Relaxed point defects in Ba2Cu2ThTe5 (C2/m)

Each is one defect in a periodic cell, named by the atoms that it adds and removes. Nearby atoms may have rearranged, and its site needn't be the most stable one. Unless it was free, the lattice is the bulk crystal's, which may come from another functional.

Te in place of one Th atom (Ba10Cu10Te26Th4, charge -4), loosely relaxed in r2SCAN+rVV10:
50
Lattice="-4.479 0 9.345 -7.5054 11.2373 -0.0119 -7.5054 -11.2373 -0.0119" pbc="T T T"
Th -7.499 -2.251 0.038
Th -7.571 2.253 -0.007
Th -7.557 6.847 0.045
Te -2.168 2.41 0.57
Te -9.666 4.457 0.639
Te -9.591 -4.448 0.691
Te -9.692 -0.011 0.665
Te -2.33 -2.503 0.769
Cu -7.963 -8.996 2.521
Ba -3.731 0.057 2.643
Cu -8.018 8.942 2.644
Cu -7.958 -4.418 2.706
Cu -8.045 0.053 2.688
Cu -8.046 4.462 2.68
Ba -11.677 2.158 2.794
Ba -11.577 6.71 2.843
Ba -11.383 -6.674 2.865
Ba -11.63 -2.195 2.946
Te -6.632 2.274 2.93
Te -6.708 -6.733 3.016
Te -6.612 -2.156 3.017
Te -14.276 -0.03 2.983
Te -6.698 6.69 3.048
Te -9.62 -8.949 4.65
Te -9.721 0.032 4.737
Te -9.837 4.433 4.65
Te -9.824 8.98 4.676
Te -9.645 -4.319 4.775
Te -5.467 0.642 5.738
Te -12.825 -6.555 6.307
Te -12.786 6.552 6.35
Te -12.911 -2.169 6.414
Te -12.927 2.146 6.366
Ba -8.028 6.719 6.448
Cu -11.34 -8.614 6.579
Ba -8.028 -6.699 6.595
Ba -7.58 -2.046 6.604
Cu -11.503 -4.35 6.732
Cu -11.474 -0.002 6.731
Ba -8.129 2.38 6.66
Cu -11.505 4.296 6.737
Ba -15.853 -0.073 6.761
Cu -11.133 8.435 6.831
Te -4.335 -0.631 7.897
Te -9.834 -4.398 8.731
Te -17.328 2.459 8.7
Te -9.847 0.017 8.757
Te -9.928 4.466 8.816
Te -17.007 -2.751 8.934
Th -11.981 -6.754 9.33

Te in place of one Th atom (Ba10Cu10Te26Th4, charge -1, atomic moments summing to 0.7 μB), loosely relaxed in r2SCAN+rVV10:
50
Lattice="-4.479 0 9.345 -7.5054 11.2373 -0.0119 -7.5054 -11.2373 -0.0119" pbc="T T T"
Th -7.506 -2.227 -0.013
Th -7.503 2.32 -0.013
Te -9.587 -4.488 0.575
Te -9.621 0.049 0.58
Te -2.147 2.314 0.626
Te -9.621 4.549 0.59
Te -2.558 -2.439 0.674
Cu -8.096 9.056 2.514
Cu -8.012 -9.028 2.628
Cu -8.001 -4.474 2.648
Cu -8.029 0.044 2.646
Ba -11.489 -6.704 2.741
Ba -3.958 0.045 2.744
Ba -11.567 2.234 2.706
Cu -8.021 4.536 2.651
Ba -11.49 -2.187 2.823
Ba -11.587 6.677 2.936
Te -6.734 -6.764 3.02
Te -6.684 -2.203 2.984
Te -14.258 0.007 3.019
Te -6.667 2.281 2.986
Te -6.702 6.807 2.98
Te -9.743 -8.957 4.659
Te -9.743 -4.465 4.66
Te -9.744 0.081 4.66
Te -9.745 4.401 4.659
Te -9.742 9.012 4.656
Te -12.754 -6.767 6.297
Te -12.804 -2.207 6.335
Te -5.23 0.001 6.299
Te -12.82 2.277 6.335
Te -12.788 6.801 6.337
Ba -7.902 6.676 6.381
Ba -7.999 -2.19 6.499
Ba -8 -6.706 6.579
Ba -15.529 0.043 6.574
Ba -7.923 2.234 6.613
Cu -11.476 -9.033 6.686
Cu -11.486 -4.479 6.671
Cu -11.459 0.038 6.672
Cu -11.467 4.531 6.669
Cu -11.386 9.045 6.791
Te -16.93 -2.443 8.648
Te -9.902 -4.487 8.745
Te -9.868 0.045 8.739
Te -17.346 2.312 8.691
Te -9.868 4.551 8.73
Th -11.984 -6.838 9.331
Th -11.986 6.901 9.331
Te -11.979 10.066 9.322

Te in place of one Th atom (Ba10Cu10Te26Th4, charge -3, atomic moments summing to 0.7 μB), loosely relaxed in r2SCAN+rVV10:
50
Lattice="-4.479 0 9.345 -7.5054 11.2373 -0.0119 -7.5054 -11.2373 -0.0119" pbc="T T T"
Te -9.594 -4.51 0.589
Te -9.627 0.044 0.587
Te -2.145 2.283 0.615
Te -9.634 4.554 0.588
Te -2.6 -2.476 0.69
Cu -8.06 9.097 2.527
Cu -8.008 -8.997 2.647
Cu -7.998 -4.455 2.65
Cu -8.025 0.052 2.646
Cu -8.024 4.53 2.64
Ba -11.611 2.216 2.709
Ba -11.449 -6.708 2.753
Ba -11.541 -2.169 2.803
Ba -3.909 0.046 2.779
Ba -11.575 6.67 2.935
Te -6.717 -6.736 3.015
Te -6.676 -2.2 2.981
Te -6.659 2.292 2.969
Te -6.692 6.786 2.984
Te -14.218 0.042 3.186
Te -9.745 -8.92 4.66
Te -9.744 -4.415 4.66
Te -9.744 0.065 4.66
Te -9.744 4.372 4.658
Te -9.743 8.975 4.658
Te -5.27 0.04 6.127
Te -12.772 -6.737 6.304
Te -12.813 -2.201 6.337
Te -12.797 6.784 6.333
Te -12.829 2.29 6.35
Ba -7.915 6.67 6.38
Ba -7.947 -2.169 6.518
Ba -15.579 0.046 6.538
Ba -8.04 -6.709 6.568
Ba -7.877 2.215 6.609
Cu -11.483 -8.998 6.673
Cu -11.491 -4.459 6.671
Cu -11.464 0.048 6.673
Cu -11.464 4.526 6.677
Cu -11.425 9.091 6.781
Te -16.885 -2.478 8.633
Te -9.895 -4.51 8.731
Te -9.861 0.041 8.731
Te -17.344 2.281 8.703
Te -9.855 4.557 8.729
Th -11.983 -6.892 9.331
Th -11.985 -2.25 9.332
Th -11.982 2.331 9.332
Th -11.985 6.925 9.331
Te -11.977 9.967 9.325

Ba in place of one Te atom (Ba11Cu10Te24Th5, charge +2, atomic moments summing to 0.8 μB), relaxed in r2SCAN+rVV10:
50
Lattice="-4.479 0 9.345 -7.5054 11.2373 -0.0119 -7.5054 -11.2373 -0.0119" pbc="T T T"
Te -9.64 -4.508 0.517
Te -2.181 -2.231 0.533
Te -2.179 2.237 0.536
Te -9.639 4.513 0.519
Te -9.555 0.001 0.695
Cu -8.386 -8.372 2.584
Cu -8.038 -4.483 2.588
Cu -8.036 4.494 2.59
Cu -8.385 8.384 2.581
Ba -11.257 -2.419 2.676
Ba -4.045 0.003 2.705
Ba -11.255 2.424 2.676
Ba -11.498 -6.806 2.783
Cu -7.999 0.002 2.757
Ba -11.492 6.809 2.783
Te -6.601 -6.684 2.958
Te -6.699 -2.25 2.973
Te -6.701 2.255 2.972
Te -6.602 6.694 2.957
Ba -14.376 0.004 3.89
Te -9.721 -4.586 4.637
Te -9.917 0.001 4.594
Te -9.72 4.589 4.638
Te -9.555 -9.178 4.685
Te -9.556 9.184 4.684
Te -5.221 0.001 6.199
Te -12.739 -6.764 6.264
Te -12.85 -2.193 6.28
Te -12.85 2.194 6.28
Te -12.737 6.765 6.263
Ba -8.017 -2.253 6.419
Ba -8.018 2.256 6.42
Ba -7.956 -6.734 6.529
Ba -7.957 6.738 6.528
Cu -11.465 -4.461 6.633
Cu -11.464 4.461 6.633
Cu -11.381 -8.985 6.657
Cu -11.489 0 6.725
Cu -11.38 8.985 6.656
Ba -15.626 0.002 7.147
Te -9.817 -4.467 8.671
Te -9.804 0 8.684
Te -9.817 4.469 8.671
Te -17.4 -2.274 8.816
Te -17.4 2.276 8.818
Th -4.553 0.001 9.136
Th -11.984 -6.698 9.274
Th -11.945 -2.251 9.301
Th -11.945 2.254 9.301
Th -11.984 6.701 9.273

Ba in place of one Te atom (Ba11Cu10Te24Th5, charge +4), relaxed in r2SCAN+rVV10:
50
Lattice="-4.479 0 9.345 -7.5054 11.2373 -0.0119 -7.5054 -11.2373 -0.0119" pbc="T T T"
Th -7.55 -2.231 0.011
Th -7.561 2.25 0.031
Th -7.552 6.73 0.009
Te -9.749 -4.468 0.532
Te -2.239 -2.263 0.541
Te -9.657 -0.013 0.746
Te -9.656 4.51 0.749
Te -2.075 2.249 0.84
Cu -6.962 -8.983 1.6
Cu -8.155 -4.596 2.575
Ba -4.363 -0.137 2.598
Ba -4.367 4.639 2.597
Cu -8.151 9.106 2.573
Cu -8.047 -0.038 2.766
Cu -8.042 4.536 2.763
Te -6.597 -6.733 2.906
Ba -11.402 -2.345 2.946
Te -14.099 0.003 2.891
Ba -11.349 2.253 2.908
Ba -11.401 6.845 2.95
Te -6.839 -2.366 3.031
Te -6.758 2.248 3.039
Te -6.844 6.867 3.031
Ba -8.841 -8.989 4.223
Te -9.689 -5.022 4.661
Te -9.687 9.522 4.66
Te -9.759 -0.014 4.76
Te -9.756 4.512 4.758
Te -12.802 -6.734 6.206
Te -5.294 0.001 6.219
Te -12.72 -2.321 6.318
Te -12.993 2.246 6.326
Te -12.719 6.818 6.317
Ba -8.064 -2.328 6.457
Ba -8.062 6.824 6.451
Ba -8.04 2.249 6.6
Cu -11.344 -4.547 6.664
Cu -11.582 0.03 6.664
Cu -11.584 4.462 6.659
Cu -11.342 9.047 6.661
Cu -11.865 -8.983 6.932
Ba -7.771 -6.51 6.994
Ba -15.281 -0.228 6.983
Te -17.442 2.25 8.619
Te -9.936 0.021 8.689
Te -9.936 4.478 8.684
Te -9.861 -4.431 8.823
Te -17.365 -2.307 8.808
Th -12.06 -6.589 9.217
Th -4.55 -0.146 9.228

Ba in place of one Te atom (Ba11Cu10Te24Th5, charge +3, atomic moments summing to 0.4 μB), relaxed in r2SCAN+rVV10:
50
Lattice="-4.479 0 9.345 -7.5054 11.2373 -0.0119 -7.5054 -11.2373 -0.0119" pbc="T T T"
Te -9.631 -4.504 0.503
Te -2.17 -2.239 0.526
Te -2.169 2.243 0.528
Te -9.631 4.51 0.504
Te -9.544 0.002 0.692
Cu -8.397 -8.368 2.593
Cu -8.047 -4.477 2.589
Cu -8.046 4.488 2.59
Cu -8.398 8.375 2.591
Ba -11.249 -2.436 2.708
Ba -4.057 0.002 2.723
Ba -11.248 2.44 2.708
Ba -11.512 -6.81 2.82
Cu -8 0.002 2.764
Ba -11.509 6.814 2.82
Te -6.609 -6.676 2.954
Te -6.704 -2.249 2.967
Te -6.708 2.254 2.966
Te -6.609 6.684 2.953
Ba -14.385 0.002 3.869
Te -9.714 -4.601 4.641
Te -9.917 0.001 4.59
Te -9.712 4.605 4.643
Te -9.557 -9.182 4.692
Te -9.557 9.186 4.691
Te -5.229 0.001 6.182
Te -12.736 -6.768 6.271
Te -12.841 -2.19 6.277
Te -12.84 2.193 6.276
Te -12.735 6.769 6.27
Ba -8.014 -2.259 6.398
Ba -8.014 2.261 6.4
Ba -7.935 -6.738 6.505
Ba -7.934 6.743 6.507
Cu -11.46 -4.465 6.622
Cu -11.46 4.465 6.623
Cu -11.374 -8.989 6.655
Cu -11.479 0.001 6.716
Cu -11.374 8.99 6.655
Ba -15.602 0.002 7.13
Te -9.821 -4.474 8.673
Te -9.806 0.001 8.689
Te -9.822 4.477 8.674
Te -17.427 -2.241 8.844
Te -17.428 2.243 8.846
Th -4.585 0.001 9.114
Th -11.98 -6.69 9.274
Th -11.937 -2.25 9.294
Th -11.938 2.253 9.294
Th -11.98 6.694 9.274

Ba in place of one Cu atom (Ba11Cu9Te25Th5, charge +1), loosely relaxed in r2SCAN+rVV10:
50
Lattice="-4.479 0 9.345 -7.5054 11.2373 -0.0119 -7.5054 -11.2373 -0.0119" pbc="T T T"
Th -7.493 -6.786 0.04
Th -15.007 -0.002 0.01
Th -7.492 6.782 0.04
Th -7.462 -2.374 0.056
Th -7.462 2.371 0.056
Te -9.52 -0.001 0.409
Te -9.633 -4.582 0.617
Te -2.125 -2.223 0.646
Te -2.125 2.22 0.648
Te -9.633 4.581 0.617
Cu -7.761 -0.001 2.347
Ba -11.416 -2.262 2.566
Ba -11.415 2.259 2.566
Cu -7.991 -9.006 2.681
Cu -8.05 -4.539 2.692
Cu -8.049 4.54 2.692
Cu -7.991 9.008 2.68
Ba -4.009 0 2.762
Ba -11.481 -6.69 2.867
Ba -11.479 6.687 2.867
Te -6.67 -6.768 3.036
Te -6.609 -2.303 2.989
Te -6.612 2.302 2.991
Te -6.671 6.768 3.036
Te -14.109 0 3.056
Te -9.308 -0.004 4.348
Te -9.775 -8.993 4.64
Te -9.775 8.991 4.64
Te -9.821 -4.293 4.663
Te -9.82 4.289 4.663
Ba -11.922 0.001 5.888
Te -12.773 -6.818 6.377
Te -5.243 -0.004 6.385
Te -12.773 6.811 6.377
Ba -8.274 -6.585 6.483
Ba -15.718 -0.001 6.53
Ba -8.273 6.583 6.484
Te -13.109 -2.803 6.554
Ba -7.897 -2.23 6.576
Ba -7.898 2.226 6.576
Te -13.112 2.8 6.556
Cu -11.435 -9.024 6.715
Cu -11.435 9.015 6.715
Cu -11.35 -4.699 6.773
Cu -11.348 4.691 6.773
Te -17.332 -2.236 8.744
Te -9.896 -0.002 8.656
Te -17.332 2.233 8.744
Te -9.784 -4.534 8.831
Te -9.782 4.529 8.832

Ba in place of one Th atom (Ba11Cu10Te25Th4, charge -2), relaxed in r2SCAN+rVV10:
50
Lattice="-4.479 0 9.345 -7.5054 11.2373 -0.0119 -7.5054 -11.2373 -0.0119" pbc="T T T"
Te -9.639 -4.465 0.576
Te -9.65 0.005 0.573
Te -9.642 4.464 0.581
Te -2.23 -2.421 0.661
Te -2.225 2.435 0.655
Cu -8.026 -4.483 2.627
Cu -8.039 0.004 2.638
Cu -8.027 4.492 2.629
Cu -8.012 -8.976 2.667
Cu -8.014 8.98 2.669
Ba -11.502 -6.706 2.829
Ba -11.565 -2.217 2.779
Ba -3.923 0.002 2.777
Ba -11.566 2.224 2.778
Ba -11.501 6.716 2.827
Te -6.686 -6.721 2.992
Te -6.676 -2.239 2.969
Te -6.677 2.247 2.97
Te -6.685 6.726 2.999
Te -14.201 0.002 3.188
Te -9.745 -8.96 4.658
Te -9.743 -4.427 4.658
Te -9.743 0.002 4.659
Te -9.743 4.434 4.658
Te -9.744 8.966 4.659
Te -5.285 0 6.127
Te -12.801 -6.722 6.324
Te -12.813 -2.24 6.347
Te -12.811 2.244 6.346
Te -12.798 6.727 6.318
Ba -7.986 -6.708 6.487
Ba -7.922 -2.217 6.539
Ba -15.564 0.002 6.539
Ba -7.922 2.221 6.54
Ba -7.984 6.714 6.485
Cu -11.472 -8.976 6.651
Cu -11.462 -4.485 6.686
Cu -11.449 0.001 6.678
Cu -11.461 4.488 6.687
Cu -11.473 8.98 6.652
Te -9.849 -4.465 8.737
Te -17.256 -2.421 8.658
Te -9.837 0.001 8.742
Te -17.263 2.434 8.658
Te -9.844 4.464 8.734
Ba -11.983 -11.234 9.331
Th -11.982 -6.761 9.329
Th -11.984 -2.251 9.33
Th -11.982 2.257 9.331
Th -11.982 6.768 9.331

Ba in place of one Th atom (Ba11Cu10Te25Th4, charge -1, atomic moments summing to 0.7 μB), loosely relaxed in r2SCAN+rVV10:
50
Lattice="-4.479 0 9.345 -7.5054 11.2373 -0.0119 -7.5054 -11.2373 -0.0119" pbc="T T T"
Te -9.631 -4.458 0.579
Te -9.654 0.001 0.576
Te -9.633 4.465 0.577
Te -2.206 -2.422 0.654
Te -2.206 2.434 0.655
Cu -8.021 -4.481 2.633
Cu -8.043 0.005 2.64
Cu -8.026 4.498 2.634
Cu -8.008 -8.986 2.668
Ba -3.943 0.006 2.733
Cu -8.012 8.993 2.673
Ba -11.516 -6.7 2.822
Ba -11.543 -2.211 2.792
Ba -11.543 2.221 2.791
Ba -11.515 6.71 2.821
Te -6.696 -6.729 2.991
Te -6.674 -2.234 2.96
Te -6.682 2.249 2.964
Te -6.696 6.74 2.999
Te -14.229 0.003 3.18
Te -9.742 -8.976 4.655
Te -9.742 -4.439 4.657
Te -9.744 0.002 4.659
Te -9.745 4.448 4.659
Te -9.747 8.98 4.66
Te -5.259 -0.002 6.138
Te -12.788 -6.735 6.316
Te -12.793 6.732 6.322
Te -12.809 -2.242 6.354
Te -12.81 2.242 6.353
Ba -7.972 -6.705 6.492
Ba -7.943 -2.215 6.526
Ba -7.943 2.217 6.524
Ba -7.97 6.706 6.492
Cu -11.476 -8.99 6.644
Ba -15.545 0.002 6.583
Cu -11.479 8.987 6.65
Cu -11.463 -4.49 6.681
Cu -11.446 0 6.678
Cu -11.464 4.487 6.684
Te -9.855 -4.456 8.739
Te -17.279 -2.426 8.661
Te -9.833 0.001 8.739
Te -17.28 2.43 8.659
Te -9.854 4.463 8.739
Ba -11.982 -11.234 9.331
Th -11.982 -6.735 9.328
Th -11.984 -2.24 9.33
Th -11.983 2.247 9.331
Th -11.983 6.741 9.331

Cu in place of one Te atom (Ba10Cu11Te24Th5, charge +1), relaxed in r2SCAN+rVV10:
50
Lattice="-4.479 0 9.345 -7.5054 11.2373 -0.0119 -7.5054 -11.2373 -0.0119" pbc="T T T"
Te -9.659 -4.499 0.564
Te -2.16 -2.23 0.57
Te -9.65 -0.003 0.565
Te -9.658 4.49 0.572
Te -2.144 2.25 0.65
Cu -8.054 -4.5 2.629
Cu -8.048 0.004 2.639
Cu -8.048 4.504 2.636
Cu -8.06 9.001 2.622
Cu -8.158 -8.98 2.765
Ba -11.524 -6.754 2.815
Ba -11.54 -2.24 2.831
Ba -4.02 0.021 2.818
Ba -11.504 2.262 2.808
Ba -11.536 6.72 2.83
Te -6.784 -6.783 3.016
Te -6.705 -2.246 2.976
Te -14.297 0.051 3.001
Te -6.705 2.252 2.981
Te -6.705 6.75 2.981
Cu -9.733 -8.991 4.659
Te -9.756 -4.521 4.657
Te -9.754 0.002 4.659
Te -9.754 4.495 4.658
Te -9.754 9.016 4.659
Te -12.721 -6.792 6.3
Te -12.799 -2.247 6.339
Te -5.211 0.05 6.319
Te -12.801 2.249 6.336
Te -12.802 6.745 6.333
Cu -11.328 -8.988 6.54
Ba -7.99 -6.755 6.513
Ba -7.972 -2.242 6.49
Ba -15.49 0.017 6.508
Ba -8.006 2.258 6.512
Ba -7.972 6.719 6.485
Cu -11.456 -4.506 6.689
Cu -11.455 0.002 6.682
Cu -11.458 4.499 6.681
Cu -11.452 8.996 6.692
Te -17.356 -2.229 8.749
Te -17.362 2.239 8.675
Te -9.848 4.489 8.743
Te -9.858 -4.5 8.762
Te -9.855 0 8.755
Th -11.996 -6.721 9.331
Th -11.993 -2.244 9.331
Th -11.995 2.254 9.331
Th -11.994 6.736 9.329
Th -11.994 11.215 9.332

Cu in place of one Te atom (Ba10Cu11Te24Th5, charge +3), relaxed in r2SCAN+rVV10:
50
Lattice="-4.479 0 9.345 -7.5054 11.2373 -0.0119 -7.5054 -11.2373 -0.0119" pbc="T T T"
Te -9.614 -4.502 0.534
Te -2.149 -2.238 0.527
Te -2.147 2.251 0.532
Te -9.617 4.508 0.535
Te -9.576 0.003 0.65
Cu -8.146 -8.821 2.571
Cu -8.02 -4.522 2.589
Cu -8.022 4.524 2.59
Cu -8.156 8.82 2.572
Cu -7.958 0.002 2.672
Ba -4.178 0.004 2.694
Ba -11.484 -6.764 2.755
Ba -11.48 6.768 2.756
Ba -11.365 -2.312 2.864
Ba -11.364 2.322 2.863
Te -6.663 -6.763 2.975
Te -6.695 -2.282 2.974
Te -6.696 2.286 2.974
Te -6.667 6.766 2.975
Cu -16.09 0 3.535
Te -9.682 -4.596 4.637
Te -9.713 0.004 4.646
Te -9.681 4.604 4.638
Te -9.571 -9.141 4.655
Te -9.575 9.148 4.66
Te -12.636 -6.806 6.269
Te -12.739 -2.236 6.282
Te -5.22 0.003 6.342
Te -12.738 2.242 6.279
Te -12.638 6.811 6.266
Ba -7.872 -6.731 6.523
Ba -7.984 -2.277 6.452
Ba -7.985 2.286 6.451
Ba -7.872 6.737 6.521
Cu -11.402 -4.497 6.645
Cu -11.402 4.502 6.644
Cu -11.374 -9.049 6.737
Cu -11.425 0.002 6.656
Cu -11.378 9.051 6.741
Ba -15.355 0.006 6.843
Te -9.796 -4.494 8.713
Te -9.805 0.003 8.69
Te -9.793 4.501 8.709
Te -17.351 -2.162 8.848
Te -17.353 2.168 8.85
Th -11.938 -6.713 9.302
Th -11.936 -2.245 9.299
Th -4.553 0.005 9.277
Th -11.936 2.252 9.298
Th -11.941 6.719 9.302

Cu in place of one Te atom (Ba10Cu11Te24Th5, charge +2, atomic moments summing to 0.5 μB), loosely relaxed in r2SCAN+rVV10:
50
Lattice="-4.479 0 9.345 -7.5054 11.2373 -0.0119 -7.5054 -11.2373 -0.0119" pbc="T T T"
Th -0.079 0.003 0.066
Te -9.617 -4.496 0.529
Te -2.173 -2.282 0.514
Te -2.173 2.292 0.513
Te -9.615 4.503 0.527
Te -9.574 0.003 0.647
Cu -8.075 -8.906 2.52
Cu -8.078 8.91 2.522
Cu -8.021 -4.524 2.59
Cu -8.022 4.529 2.592
Cu -7.96 0.002 2.679
Ba -4.13 0.005 2.743
Ba -11.47 -6.774 2.777
Ba -11.432 -2.269 2.844
Ba -11.429 2.277 2.842
Ba -11.468 6.783 2.777
Te -6.662 -6.767 2.955
Te -6.69 -2.28 2.98
Te -6.691 2.285 2.98
Te -6.663 6.771 2.955
Cu -15.868 0.002 3.36
Te -9.559 -9.167 4.635
Te -9.693 -4.561 4.638
Te -9.727 0.004 4.648
Te -9.694 4.569 4.64
Te -9.56 9.175 4.638
Te -12.659 -6.798 6.281
Te -12.756 -2.232 6.296
Te -12.758 2.237 6.296
Te -12.66 6.802 6.281
Te -5.244 0.002 6.409
Ba -7.889 -6.753 6.513
Ba -7.963 -2.265 6.47
Ba -7.963 2.271 6.471
Ba -7.89 6.76 6.513
Cu -11.362 -9.053 6.723
Cu -11.413 -4.493 6.653
Cu -11.431 0.002 6.666
Cu -11.414 4.496 6.654
Cu -11.364 9.054 6.724
Ba -15.4 0.004 6.827
Te -9.816 -4.501 8.724
Te -9.825 0.002 8.715
Te -9.816 4.508 8.725
Te -17.36 -2.181 8.848
Te -17.361 2.187 8.849
Th -11.951 -6.724 9.299
Th -11.942 -2.247 9.309
Th -11.941 2.253 9.308
Th -11.952 6.732 9.299

Cu in place of one Ba atom (Ba9Cu11Te25Th5, charge -1), loosely relaxed in r2SCAN+rVV10:
50
Lattice="-4.479 0 9.345 -7.5054 11.2373 -0.0119 -7.5054 -11.2373 -0.0119" pbc="T T T"
Th -7.488 -6.765 0.003
Th -7.488 6.766 0.004
Te -9.655 0.001 0.541
Te -9.647 -4.509 0.582
Te -2.141 -2.23 0.635
Te -2.139 2.233 0.633
Te -9.647 4.51 0.581
Cu -8.051 0.001 2.577
Cu -8.037 -9.073 2.697
Cu -8.051 -4.548 2.653
Cu -8.05 4.554 2.652
Cu -8.036 9.078 2.698
Ba -11.523 -6.753 2.797
Ba -11.394 -2.281 2.847
Ba -4.153 0 2.784
Ba -11.394 2.284 2.847
Ba -11.522 6.756 2.798
Te -13.981 0.002 2.903
Te -6.693 -6.788 3.006
Te -6.737 -2.279 2.982
Te -6.739 2.282 2.984
Te -6.692 6.792 3.009
Cu -16.162 0 4.188
Te -9.813 -9.047 4.691
Te -9.709 -4.59 4.713
Te -9.67 0.002 4.68
Te -9.709 4.591 4.713
Te -9.814 9.047 4.69
Te -12.774 -2.187 6.338
Te -5.337 -0.001 6.336
Te -12.774 2.185 6.337
Te -12.789 -6.714 6.357
Te -12.789 6.712 6.358
Ba -7.949 -6.91 6.543
Ba -7.951 6.911 6.543
Ba -7.992 -2.295 6.558
Ba -7.992 2.295 6.559
Cu -11.486 -9.006 6.736
Cu -11.461 -4.423 6.722
Cu -11.374 -0.002 6.698
Cu -11.46 4.419 6.721
Cu -11.485 9.003 6.737
Te -17.347 -2.248 8.741
Te -17.347 2.25 8.739
Te -9.827 -4.513 8.769
Te -9.813 0.001 8.771
Te -9.826 4.513 8.768
Th -12.005 -2.236 9.302
Th -19.456 0 9.278
Th -12.006 2.237 9.303

Cu in place of one Th atom (Ba10Cu11Te25Th4, charge -3), loosely relaxed in r2SCAN+rVV10:
50
Lattice="-4.479 0 9.345 -7.5054 11.2373 -0.0119 -7.5054 -11.2373 -0.0119" pbc="T T T"
Th -7.496 -2.258 -0.008
Th -7.493 2.259 -0.009
Te -9.586 -4.498 0.579
Te -2.131 -2.282 0.609
Te -9.636 0.001 0.578
Te -2.13 2.285 0.606
Te -9.59 4.492 0.58
Cu -8.026 0.002 2.635
Cu -7.992 -8.989 2.658
Cu -7.994 -4.446 2.651
Ba -3.845 0 2.721
Cu -7.995 4.449 2.65
Cu -7.991 8.993 2.659
Ba -11.472 -6.723 2.77
Ba -11.617 -2.179 2.757
Ba -11.617 2.182 2.754
Ba -11.47 6.726 2.769
Te -6.691 -6.713 2.998
Te -6.625 -2.212 2.979
Te -14.228 0.002 3.045
Te -6.625 2.214 2.98
Te -6.692 6.715 3.003
Te -9.764 -4.429 4.639
Te -9.741 0.001 4.647
Te -9.764 4.431 4.638
Te -9.791 -8.968 4.656
Te -9.792 8.968 4.656
Te -12.799 -6.71 6.334
Te -12.797 6.707 6.332
Te -12.82 -2.239 6.366
Te -12.82 2.238 6.364
Ba -8.021 -6.735 6.508
Ba -7.9 -2.219 6.497
Ba -15.615 -0.002 6.547
Te -5.235 -0.001 6.518
Ba -7.901 2.218 6.497
Ba -8.02 6.735 6.504
Cu -11.447 -8.933 6.712
Cu -11.457 -4.474 6.695
Cu -11.445 -0.001 6.672
Cu -11.456 4.47 6.695
Cu -11.446 8.929 6.713
Te -9.84 -4.468 8.744
Te -17.283 -2.346 8.715
Te -9.83 -0.002 8.729
Te -17.294 2.352 8.723
Te -9.836 4.466 8.742
Cu -6.258 0.001 8.831
Th -11.931 -6.847 9.324
Th -11.93 6.847 9.325

Cu in place of one Th atom (Ba10Cu11Te25Th4, charge -2, atomic moments summing to 0.7 μB), relaxed in r2SCAN+rVV10:
50
Lattice="-4.479 0 9.345 -7.5054 11.2373 -0.0119 -7.5054 -11.2373 -0.0119" pbc="T T T"
Te -9.589 -4.495 0.582
Te -2.11 -2.282 0.632
Te -9.637 0.002 0.578
Te -2.111 2.285 0.632
Te -9.589 4.493 0.579
Cu -8.026 0.002 2.635
Cu -7.997 4.463 2.649
Cu -7.992 -9.021 2.684
Cu -7.996 -4.46 2.65
Ba -3.879 0.002 2.721
Ba -11.581 2.212 2.749
Cu -7.991 9.028 2.685
Ba -11.488 -6.727 2.769
Ba -11.582 -2.211 2.75
Ba -11.485 6.73 2.768
Te -6.695 -6.729 3.01
Te -6.639 -2.217 2.98
Te -14.22 0.004 2.954
Te -6.638 2.219 2.979
Te -6.697 6.732 3.009
Te -9.762 -4.455 4.64
Te -9.75 0 4.639
Te -9.763 4.454 4.638
Te -9.782 -8.987 4.658
Te -9.782 8.987 4.658
Te -12.795 -6.726 6.327
Te -12.795 6.723 6.327
Te -12.815 -2.236 6.351
Te -12.816 2.234 6.351
Ba -8.005 -6.734 6.516
Ba -7.929 -2.238 6.486
Ba -7.929 2.237 6.487
Ba -8.003 6.734 6.514
Ba -15.596 -0.002 6.58
Te -5.258 -0.002 6.554
Cu -11.47 -8.968 6.705
Cu -11.458 -4.48 6.687
Cu -11.443 -0.001 6.67
Cu -11.458 4.476 6.688
Cu -11.467 8.963 6.706
Te -9.832 -4.455 8.733
Te -17.308 -2.338 8.705
Te -9.811 0.001 8.716
Te -17.315 2.338 8.707
Te -9.833 4.455 8.733
Cu -6.228 0.001 8.898
Th -11.92 -6.815 9.323
Th -11.975 -2.251 9.332
Th -11.973 2.252 9.331
Th -11.919 6.816 9.323

Th in place of one Te atom (Ba10Cu10Te24Th6, charge +2), loosely relaxed in r2SCAN+rVV10:
50
Lattice="-4.479 0 9.345 -7.5054 11.2373 -0.0119 -7.5054 -11.2373 -0.0119" pbc="T T T"
Th -15.043 0.004 0.264
Te -9.7 -4.427 0.482
Te -9.7 4.438 0.483
Te -2.151 -2.305 0.578
Te -2.149 2.303 0.577
Te -9.582 -0.001 0.718
Cu -7.594 -9.121 2.384
Cu -7.592 9.128 2.376
Cu -8.098 -4.445 2.548
Cu -8.096 4.454 2.547
Ba -11.496 -2.362 2.73
Ba -11.498 2.362 2.736
Ba -11.463 -6.792 2.779
Cu -7.982 0.003 2.758
Ba -4.071 0.006 2.757
Ba -11.46 6.797 2.776
Te -6.705 -6.636 2.902
Te -6.69 -2.252 2.923
Te -6.691 2.257 2.925
Te -6.704 6.644 2.897
Th -14.677 0 4.192
Te -9.47 -9.167 4.614
Te -9.739 -4.494 4.628
Te -9.887 0.003 4.594
Te -9.737 4.495 4.627
Te -9.476 9.168 4.613
Te -12.717 -6.762 6.235
Te -12.963 -2.131 6.24
Te -12.963 2.133 6.237
Te -12.715 6.763 6.235
Ba -7.905 -2.194 6.426
Ba -7.903 2.199 6.427
Ba -7.984 -6.699 6.481
Te -5.121 0.002 6.466
Ba -7.985 6.697 6.483
Cu -11.297 -8.98 6.636
Cu -11.515 -4.418 6.574
Cu -11.514 4.417 6.573
Cu -11.296 8.981 6.635
Cu -11.507 0.001 6.663
Ba -15.855 0 7.305
Te -9.89 -4.413 8.635
Te -9.887 4.422 8.631
Te -9.852 -0.003 8.667
Te -17.446 -2.382 8.857
Te -17.448 2.394 8.859
Th -12.06 -6.634 9.266
Th -11.99 -2.221 9.285
Th -11.989 2.223 9.285
Th -12.056 6.64 9.263
